Relaxed surfaces of K3In4Bi4 (Immm)

Miller indices refer to the conventional cell with roughly a = 5.6 Å, b = 8.3 Å, c = 17.0 Å. A slab's termination, or an adsorbate's site, needn't be the most stable one. Unless it was free, the lattice is the bulk crystal's, which may come from another functional.

A (100) slab (16 Bi, 16 In and 12 K atoms), relaxed in r2SCAN+rVV10:
44
Lattice="7.9435 0 0 0 16.83 0 0 0 24.0229" pbc="T T F"
Bi 2.463 0 7.799
Bi 5.481 0 7.799
In 1.527 2.789 7.94
In 6.416 2.789 7.94
K 0 6.062 7.901
K 3.972 8.415 7.904
K 0 10.768 7.901
In 1.527 14.041 7.94
In 6.416 14.041 7.94
Bi 3.972 4.656 8.036
Bi 3.972 12.174 8.036
Bi 1.52 8.415 10.422
Bi 6.424 8.415 10.422
In 2.384 5.492 10.568
In 5.56 5.492 10.568
In 2.384 11.338 10.568
In 5.56 11.338 10.568
K 0 0 10.727
K 3.972 1.931 10.722
K 3.972 14.899 10.722
Bi 0 3.585 10.848
Bi 0 13.245 10.848
Bi 3.972 4.83 13.175
Bi 3.972 12 13.175
K 0 6.484 13.301
K 3.972 8.415 13.295
K 0 10.346 13.301
In 1.588 2.923 13.454
In 6.355 2.923 13.454
In 1.588 13.907 13.454
In 6.355 13.907 13.454
Bi 2.452 0 13.601
Bi 5.492 0 13.601
Bi 0 3.759 15.987
Bi 0 13.071 15.987
K 0 0 16.119
K 3.972 2.353 16.122
In 2.445 5.626 16.083
In 5.499 5.626 16.083
In 2.445 11.204 16.083
In 5.499 11.204 16.083
K 3.972 14.477 16.122
Bi 1.509 8.415 16.224
Bi 6.435 8.415 16.224

A (105) slab (32 Bi, 32 In and 24 K atoms), relaxed in r2SCAN+rVV10:
88
Lattice="15.8871 0 0 -3.9718 16.4243 0 0 0 27.1226" pbc="T T F"
K 15.797 0.056 8.038
Bi 7.737 6.808 8.23
Bi -0.201 6.397 8.254
In 9.113 4.006 8.388
In 1.487 3.751 8.637
In 5.964 4.252 8.615
In 14.139 3.707 8.703
K -0.011 10.624 8.944
K 7.826 10.599 8.932
K 4.123 1.124 9.225
K 11.298 1.058 9.183
Bi 1.472 14.166 9.245
Bi 9.263 14.192 9.231
Bi 6.272 14.035 9.265
Bi -1.539 14.234 9.529
In 2.288 7.408 9.669
In 10.322 7.522 9.663
In 13.313 7.43 9.829
In 5.257 7.619 9.751
Bi 11.638 4.717 10.422
Bi 7.562 2.149 10.603
K 11.87 11.687 10.586
Bi 3.69 4.845 10.683
K 3.939 11.599 10.673
Bi -0.194 1.986 11.035
In 2.475 15.615 11.558
In 9.95 15.841 11.56
In 5.351 15.222 11.758
K 7.786 5.759 11.891
K 0.069 5.621 11.967
Bi 1.513 9.162 12.03
Bi 9.483 9.225 12.04
Bi -1.566 9.251 12.047
In -2.108 15.732 12.002
Bi 6.417 9.244 12.132
In 9.97 2.926 12.289
K 0.204 12.593 12.396
In 5.372 2.884 12.549
In 13.271 3.066 12.508
K 7.989 12.658 12.451
In 2.42 2.487 12.66
Bi 11.51 0.411 13.118
Bi 11.488 13.908 13.354
K 11.896 6.679 13.48
K 3.991 6.789 13.643
Bi 0.427 15.985 13.768
Bi 4.377 13.057 14.005
In -2.42 10.981 14.463
In 2.616 10.402 14.615
In 10.515 10.584 14.573
K 7.898 0.81 14.671
K -0.204 0.875 14.726
In 5.917 10.542 14.834
Bi 9.47 4.224 14.99
Bi 1.566 4.217 15.075
Bi 6.404 4.243 15.082
Bi 14.374 4.306 15.093
In -1.863 14.16 15.12
K 8.101 7.709 15.232
K -0.069 7.847 15.155
In 6.564 14.67 15.364
In 1.965 14.052 15.563
In 9.44 14.277 15.564
Bi 0.194 11.482 16.088
K 11.948 1.869 16.45
Bi 12.197 8.623 16.439
K 4.017 1.781 16.537
Bi 8.325 11.319 16.52
Bi 4.249 8.751 16.7
In 2.574 6.038 17.294
In 10.63 5.849 17.372
In 5.565 5.946 17.46
In 13.599 6.06 17.453
Bi -2.433 15.658 17.594
K 11.764 12.344 17.898
K 4.589 12.409 17.94
Bi 2.653 15.701 17.892
Bi 10.443 15.726 17.878
Bi 5.643 15.857 17.857
K 0.011 2.844 18.178
K 8.061 2.869 18.191
In 1.748 9.761 18.419
In 9.923 9.216 18.507
In -1.487 9.717 18.485
In 6.774 9.462 18.735
Bi 8.15 6.66 18.893
Bi 0.201 7.071 18.869
K 0.09 13.412 19.085

A (103) slab (12 Bi, 12 In and 9 K atoms), relaxed in r2SCAN+rVV10 with the first 11 atoms held:
33
Lattice="7.9435 0 0 -3.9718 11.9345 0 0 0 28.8999" pbc="T T F"
Bi 3.972 1.375 13.164
K 0 9.331 13.163
Bi -1.536 5.933 13.747
Bi 1.536 5.933 13.747
K 0 2.536 14.331
Bi 3.972 10.492 14.331
K 3.972 3.933 15.736
In -1.528 11.813 15.659
In 1.528 11.813 15.659
In -2.444 7.988 15.813
In 2.444 7.988 15.813
K 3.972 11.759 8.136
K 3.972 1.377 9.424
Bi -1.509 9.982 9.829
Bi 1.509 9.982 9.828
K -0.001 6.547 10.374
Bi 0 2.541 10.478
In 2.466 3.913 11.656
In 5.477 3.909 11.659
K 3.972 7.926 11.767
In 1.558 0.045 11.854
In 6.385 0.043 11.855
K -0.001 5.294 17.034
Bi -0.001 9.242 17.25
Bi 1.524 1.764 17.82
Bi 6.414 1.759 17.828
Bi 3.971 6.54 18.13
K 3.974 10.456 18.701
In 2.476 4.049 19.539
In 5.466 4.049 19.544
In -1.567 7.787 19.776
In 1.567 7.789 19.779
Bi 0.001 5.283 20.768

A (015) slab (16 Bi, 16 In and 12 K atoms), relaxed in r2SCAN+rVV10 with the first 18 atoms held:
44
Lattice="5.6419 0 0 2.821 21.5681 0 0 0 28.0193" pbc="T T F"
In 2.821 19.398 12.015
Bi 5.642 5.445 12.078
K 2.821 12.118 12.753
In 5.642 14.731 12.848
Bi 2.821 16.417 12.787
K 2.821 7.688 13.028
In 5.642 0.644 13.208
K 2.821 3.258 13.303
Bi 5.642 20.527 13.269
Bi 5.642 9.931 13.978
In 5.642 17.546 14.041
In 5.642 5.144 15.114
Bi 5.642 12.759 15.177
In 2.821 0.477 15.948
Bi 5.642 2.163 15.886
K 2.821 19.432 15.852
K 2.821 15.002 16.127
In 5.642 7.958 16.307
Bi 2.821 16.969 7.929
In 2.821 12.105 8.634
Bi 2.821 19.648 9.098
K 2.821 5.08 9.738
In 5.642 7.654 9.706
Bi 2.821 9.241 9.737
K 2.821 0.372 9.887
Bi 5.642 13.411 10.112
In 2.821 14.976 10.083
K 5.642 17.517 10.193
Bi 5.642 2.605 10.933
In 5.642 10.446 10.935
Bi 2.821 6.073 16.336
K 2.821 10.622 16.388
Bi 5.642 17.215 17.016
In 2.821 3.13 17.497
In 5.642 12.399 18.192
Bi 5.642 20.036 18.207
K 5.642 5.345 18.866
Bi 5.642 9.406 18.946
K 5.642 0.568 18.998
In 2.821 7.75 19.252
Bi 2.821 13.547 19.422
K 2.821 17.594 19.378
In 5.642 15.157 19.553
In 2.821 10.698 20.374
